Relaxed surfaces of IrNi3O8 (P2/m)

Miller indices refer to the conventional cell with roughly a = 4.5 Å, b = 5.9 Å, c = 4.4 Å, beta = 90.5°. A slab's termination, or an adsorbate's site, needn't be the most stable one. Unless it was free, the lattice is the bulk crystal's, which may come from another functional.

A (10-1) slab (4 Ir, 12 Ni and 32 O atoms, net moment 7.6 μB), relaxed in r2SCAN:
48
Lattice="5.91 0 0 0 6.1205 0 0 0 26.02" pbc="T T F"
O 1.483 3.079 7.125
O 4.427 3.079 7.125
O 2.955 1.161 8.099
O 2.955 4.951 8.168
O 0 1.157 8.271
Ir 0 3.054 8.298
Ni 2.955 3.053 8.319
Ni 1.521 -0.001 8.421
Ni 4.389 -0.001 8.421
O 0 4.949 8.363
O 1.517 3.008 9.535
O 4.393 3.008 9.535
O 1.515 0.114 10.317
O 4.394 0.114 10.317
O 2.955 4.32 11.29
Ni 1.515 3.134 11.424
Ni 4.395 3.134 11.424
O 0 4.319 11.385
Ir 0 0.073 11.516
Ni 2.955 0.071 11.512
O 0 1.946 11.527
O 2.955 1.955 11.538
O 1.519 0.01 12.721
O 4.391 0.01 12.721
O 1.519 3.262 13.299
O 4.391 3.262 13.299
O 0 1.326 14.493
O 2.955 1.317 14.482
Ir 0 3.199 14.504
Ni 2.955 3.201 14.508
Ni 1.515 0.138 14.597
Ni 4.395 0.138 14.597
O 0 5.073 14.636
O 2.955 5.073 14.73
O 1.515 3.158 15.703
O 4.394 3.158 15.703
O 1.517 0.264 16.485
O 4.393 0.264 16.485
Ni 1.521 3.273 17.599
Ni 4.389 3.273 17.599
Ir 0 0.218 17.722
Ni 2.955 0.219 17.701
O 0 2.115 17.749
O 0 4.443 17.657
O 2.955 2.111 17.921
O 2.955 4.442 17.852
O 1.483 0.194 18.895
O 4.427 0.194 18.895
